Relaxed structures: Pnma LaAsTe(001) on Pm-3m CsCl(110)

4 cells of LaAsTe(001) on 6 of CsCl(110), with [100] along [001]; the film is strained by +3.8% and +3.6% in the plane and −2.6% along its normal. The learned potential PET-MAD placed the film on the substrate, for up to three pairs of terminations. DFT then relaxed up to 6 Å on each side of the interface, with the rest of the substrate held and the rest of the film rigid, and the same atoms of each slab alone.

The interface (40 As, 42 Cl, 42 Cs, 40 La and 40 Te atoms), relaxed in r2SCAN+rVV10:
204
Lattice="8.185 0 0 0 17.3629 0 0 0 57.6" pbc="T T F"
Cs 0.004 -0.001 6.646
Cs 4.096 -0.001 6.646
Cs 0.004 5.787 6.646
Cs 4.096 5.787 6.646
Cs 0.004 11.575 6.646
Cs 4.096 11.575 6.646
Cl 2.047 2.89 6.666
Cl 6.139 2.89 6.666
Cl 2.047 8.677 6.666
Cl 6.139 8.677 6.666
Cl 2.047 14.465 6.666
Cl 6.139 14.465 6.666
Cl 2.044 0.001 9.512
Cl 6.136 0.001 9.512
Cs 0.008 2.9 9.534
Cs 4.1 2.9 9.534
Cl 2.044 5.789 9.512
Cl 6.136 5.789 9.512
Cs 0.008 8.688 9.534
Cs 4.1 8.688 9.534
Cl 2.044 11.576 9.512
Cl 6.136 11.576 9.512
Cs 0.008 14.475 9.534
Cs 4.1 14.475 9.534
Cs 0 0 12.445
Cs 4.092 0 12.445
Cl 2.046 2.894 12.445
Cl 6.139 2.894 12.445
Cs 0 5.788 12.445
Cs 4.092 5.788 12.445
Cl 2.046 8.681 12.445
Cl 6.139 8.681 12.445
Cs 0 11.575 12.445
Cs 4.092 11.575 12.445
Cl 2.046 14.469 12.445
Cl 6.139 14.469 12.445
Cl 2.046 0 15.338
Cl 6.139 0 15.338
Cs 0 2.894 15.338
Cs 4.092 2.894 15.338
Cl 2.046 5.788 15.338
Cl 6.139 5.788 15.338
Cs 0 8.681 15.338
Cs 4.092 8.681 15.338
Cl 2.046 11.575 15.338
Cl 6.139 11.575 15.338
Cs 0 14.469 15.338
Cs 4.092 14.469 15.338
Cs 0 0 18.232
Cs 4.092 0 18.232
Cl 2.046 2.894 18.232
Cl 6.139 2.894 18.232
Cs 0 5.788 18.232
Cs 4.092 5.788 18.232
Cl 2.046 8.681 18.232
Cl 6.139 8.681 18.232
Cs 0 11.575 18.232
Cs 4.092 11.575 18.232
Cl 2.046 14.469 18.232
Cl 6.139 14.469 18.232
Cs 4.134 2.895 21.023
Cs 4.128 8.691 21.048
Cl 6.144 11.576 21.017
Cs 4.125 14.462 21.049
Cl 6.117 5.798 21.065
Cl 6.118 17.354 21.065
Cs 8.164 2.895 21.151
Cs 0.018 8.701 21.219
Cl 2.037 11.576 21.176
Cs 0.018 14.449 21.219
Cl 2.025 0.025 21.32
Cl 2.025 5.764 21.311
Cl 6.125 2.897 23.752
Cl 6.13 8.705 23.803
Cs 4.175 11.576 23.813
Cl 6.127 14.445 23.803
Cs 4.186 5.834 23.932
Cs 4.195 17.337 23.936
Cs 7.868 5.874 24.921
Cl 2.114 8.796 24.94
Cl 2.114 14.356 24.94
Cs 7.883 17.245 24.92
Cs 7.941 11.573 24.992
Cl 2.072 2.896 25.731
Te 5.155 7.112 27.436
Te 5.078 11.579 27.424
Te 5.154 16.045 27.436
Te 5.391 2.897 27.538
La 2.863 9.303 27.696
La 2.862 13.853 27.697
La 2.92 0.894 27.881
La 2.922 4.899 27.88
As 7.961 9.385 28.488
As 7.96 13.77 28.487
As 7.952 0.774 28.559
As 7.954 5.018 28.561
As 1.082 11.578 29.34
As 1.094 7.219 29.379
As 1.092 15.938 29.378
As 1.052 2.897 29.513
La 6.382 2.9 30.649
La 6.392 7.239 30.573
La 6.378 11.582 30.56
La 6.391 15.925 30.573
Te 3.921 9.406 30.711
Te 3.922 13.76 30.712
Te 3.943 0.733 30.79
Te 3.943 5.069 30.79
La 2.259 2.889 32.51
La 2.259 7.23 32.51
La 2.259 11.571 32.51
La 2.259 15.912 32.51
Te 7.895 0.724 32.579
Te 7.895 5.064 32.579
Te 7.895 9.405 32.579
Te 7.895 13.746 32.579
As 5.163 2.979 33.699
As 5.163 7.32 33.699
As 5.163 11.661 33.699
As 5.163 16.001 33.699
As 3.88 0.642 34.501
As 3.88 4.982 34.501
As 3.88 9.323 34.501
As 3.88 13.664 34.501
Te 1.135 2.886 35.625
Te 1.135 7.227 35.625
Te 1.135 11.568 35.625
Te 1.135 15.909 35.625
La 6.777 0.723 35.696
La 6.777 5.063 35.696
La 6.777 9.404 35.696
La 6.777 13.745 35.696
La 2.686 0.721 37.548
La 2.686 5.062 37.548
La 2.686 9.403 37.548
La 2.686 13.743 37.548
Te 5.23 2.888 37.621
Te 5.23 7.228 37.621
Te 5.23 11.569 37.621
Te 5.23 15.91 37.621
As 7.973 0.645 38.745
As 7.973 4.986 38.745
As 7.973 9.326 38.745
As 7.973 13.667 38.745
As 1.071 2.969 39.547
As 1.071 7.31 39.547
As 1.071 11.651 39.547
As 1.071 15.992 39.547
Te 3.801 0.722 40.665
La 6.349 2.892 40.737
Te 3.801 5.063 40.665
La 6.349 7.233 40.737
Te 3.801 9.404 40.665
La 6.349 11.574 40.737
Te 3.801 13.745 40.665
La 6.349 15.914 40.737
La 2.259 2.889 42.597
La 2.259 7.23 42.597
La 2.259 11.571 42.597
La 2.259 15.912 42.597
Te 7.895 0.724 42.666
Te 7.895 5.064 42.666
Te 7.895 9.405 42.666
Te 7.895 13.746 42.666
As 5.163 2.979 43.786
As 5.163 7.32 43.786
As 5.163 11.661 43.786
As 5.163 16.001 43.786
As 3.88 0.642 44.588
As 3.88 4.982 44.588
As 3.88 9.323 44.588
As 3.88 13.664 44.588
Te 1.135 2.886 45.712
Te 1.135 7.227 45.712
Te 1.135 11.568 45.712
Te 1.135 15.909 45.712
La 6.777 0.723 45.783
La 6.777 5.063 45.783
La 6.777 9.404 45.783
La 6.777 13.745 45.783
Te 5.06 2.877 47.478
Te 5.06 7.218 47.478
Te 5.06 11.559 47.478
Te 5.06 15.899 47.478
La 2.641 0.705 47.764
La 2.641 5.046 47.764
La 2.641 9.387 47.764
La 2.641 13.728 47.764
As 7.995 0.711 48.908
As 7.995 5.051 48.908
As 7.995 9.392 48.908
As 7.995 13.733 48.908
As 1.008 2.895 49.799
As 1.008 7.236 49.799
As 1.008 11.577 49.799
As 1.008 15.918 49.799
La 6.133 2.877 50.356
La 6.133 7.217 50.356
La 6.133 11.558 50.356
La 6.133 15.899 50.356
Te 3.977 0.701 50.933
Te 3.977 5.042 50.933
Te 3.977 9.383 50.933
Te 3.977 13.723 50.933

The strained slab of Pnma LaAsTe(001) alone (40 As, 40 La and 40 Te atoms), relaxed in r2SCAN+rVV10:
120
Lattice="8.185 0 0 0 17.3629 0 0 0 38.4" pbc="T T F"
Te 5.186 2.889 7.477
Te 5.186 7.23 7.477
Te 5.186 11.571 7.477
Te 5.186 15.912 7.477
La 2.977 0.719 7.973
La 2.977 5.06 7.973
La 2.977 9.4 7.973
La 2.978 13.741 7.973
As 8.024 0.718 8.552
As 8.024 5.058 8.552
As 8.024 9.399 8.552
As 8.024 13.74 8.552
As 1.107 2.889 9.463
As 1.107 7.229 9.463
As 1.107 11.57 9.463
As 1.107 15.911 9.463
La 6.426 2.89 10.617
La 6.426 7.23 10.617
La 6.426 11.571 10.617
La 6.426 15.912 10.617
Te 4.005 0.721 10.859
Te 4.005 5.061 10.859
Te 4.005 9.402 10.859
Te 4.005 13.743 10.859
Te 7.918 0.713 12.638
La 2.281 2.878 12.568
Te 7.918 5.053 12.638
La 2.281 7.219 12.568
Te 7.918 9.394 12.638
La 2.281 11.56 12.568
Te 7.918 13.735 12.638
La 2.281 15.901 12.568
As 5.185 2.968 13.757
As 5.185 7.309 13.757
As 5.185 11.649 13.757
As 5.185 15.99 13.757
As 3.902 0.631 14.56
As 3.902 4.971 14.56
As 3.902 9.312 14.56
As 3.902 13.653 14.56
Te 1.157 2.875 15.683
Te 1.157 7.216 15.683
Te 1.157 11.557 15.683
Te 1.157 15.898 15.683
La 6.799 0.712 15.755
La 6.799 5.052 15.755
La 6.799 9.393 15.755
La 6.799 13.734 15.755
La 2.708 0.71 17.606
La 2.708 5.051 17.606
La 2.708 9.392 17.606
La 2.708 13.732 17.606
Te 5.252 2.877 17.68
Te 5.252 7.217 17.68
Te 5.252 11.558 17.68
Te 5.252 15.899 17.68
As 7.996 0.634 18.804
As 7.996 4.975 18.804
As 7.996 9.315 18.804
As 7.996 13.656 18.804
As 1.094 2.958 19.606
As 1.094 7.299 19.606
As 1.094 11.64 19.606
As 1.094 15.981 19.606
Te 3.824 0.711 20.723
Te 3.824 5.052 20.723
Te 3.824 9.393 20.723
Te 3.824 13.733 20.723
La 6.372 2.881 20.796
La 6.372 7.222 20.796
La 6.372 11.563 20.796
La 6.372 15.903 20.796
Te 7.918 0.713 22.725
La 2.281 2.878 22.655
Te 7.918 5.053 22.725
La 2.281 7.219 22.655
Te 7.918 9.394 22.725
La 2.281 11.56 22.655
Te 7.918 13.735 22.725
La 2.281 15.901 22.655
As 5.185 2.968 23.844
As 5.185 7.309 23.844
As 5.185 11.649 23.844
As 5.185 15.99 23.844
As 3.902 0.631 24.647
As 3.902 4.971 24.647
As 3.902 9.312 24.647
As 3.902 13.653 24.647
La 6.799 0.712 25.842
Te 1.157 2.875 25.77
La 6.799 5.052 25.842
Te 1.157 7.216 25.77
La 6.799 9.393 25.842
Te 1.157 11.557 25.77
La 6.799 13.734 25.842
Te 1.157 15.898 25.77
Te 5.082 2.866 27.536
Te 5.082 7.207 27.536
Te 5.082 11.547 27.536
Te 5.082 15.888 27.536
La 2.664 0.694 27.823
La 2.664 5.035 27.823
La 2.664 9.376 27.823
La 2.664 13.717 27.823
As 8.018 0.7 28.966
As 8.018 5.04 28.966
As 8.018 9.381 28.966
As 8.018 13.722 28.966
As 1.031 2.884 29.858
As 1.031 7.225 29.858
As 1.031 11.566 29.858
As 1.031 15.907 29.858
La 6.155 2.866 30.414
La 6.155 7.206 30.414
La 6.155 11.547 30.414
La 6.155 15.888 30.414
Te 4 0.69 30.991
Te 4 5.031 30.991
Te 4 9.372 30.991
Te 4 13.713 30.991
